Relaxed structures: P-3m1 SrMg2Sb2(0001) on P-3m1 CaMg2Sb2(0001)

1 cell of SrMg2Sb2(0001) on 1 of CaMg2Sb2(0001), with [1-210] along [11-20]; the film is strained by −1.3% and −1.3% in the plane and +0.9% along its normal. The learned potential PET-MAD placed the film on the substrate, for up to three pairs of terminations. DFT then relaxed up to 6 Å on each side of the interface, with the rest of the substrate held and the rest of the film rigid, and the same atoms of each slab alone.

The interface (3 Ca, 12 Mg, 12 Sb and 3 Sr atoms), relaxed in r2SCAN+rVV10:
30
Lattice="4.6518 0 0 -2.3259 4.0286 0 0 0 57.6" pbc="T T F"
Mg 2.323 1.347 6.962
Sb -0.001 2.689 7.556
Ca 0.004 0.002 9.513
Sb 2.326 1.343 11.34
Mg 0 2.686 12.267
Mg 2.326 1.343 14.245
Sb 0 2.686 15.173
Ca 0 0 17.025
Sb 2.326 1.343 18.878
Mg 0 2.686 19.805
Mg 2.326 1.343 21.783
Sb -0.002 2.685 22.706
Ca -2.322 4.024 24.529
Sb 2.326 1.34 26.36
Mg -0.002 2.683 27.286
Mg 2.325 1.34 29.25
Sb -0.001 2.682 30.179
Sr 2.325 4.024 32.18
Sb 2.322 1.336 34.193
Mg -0.004 2.678 35.105
Mg 2.322 1.335 37.101
Sb -0.004 2.679 38.013
Sr 2.322 4.021 40.049
Sb 2.322 1.336 42.086
Mg -0.004 2.678 42.997
Mg 2.322 1.335 44.993
Sb -0.004 2.679 45.905
Sr 2.322 4.024 47.919
Sb 2.32 1.335 50.043
Mg -0.009 2.677 50.638

The strained slab of P-3m1 SrMg2Sb2(0001) alone (6 Mg, 6 Sb and 3 Sr atoms), relaxed in r2SCAN+rVV10:
15
Lattice="4.6518 0 0 -2.3259 4.0286 0 0 0 34.56" pbc="T T F"
Mg 2.318 1.341 6.691
Sb -0.006 2.683 7.291
Sr 2.322 4.023 9.411
Sb 2.322 1.336 11.425
Mg -0.004 2.678 12.336
Mg 2.322 1.335 14.332
Sb -0.004 2.679 15.244
Sr 2.322 4.021 17.28
Sb 2.322 1.336 19.317
Mg -0.004 2.678 20.228
Mg 2.322 1.335 22.224
Sb -0.004 2.679 23.136
Sr 2.322 4.024 25.151
Sb 2.32 1.335 27.274
Mg -0.009 2.677 27.869
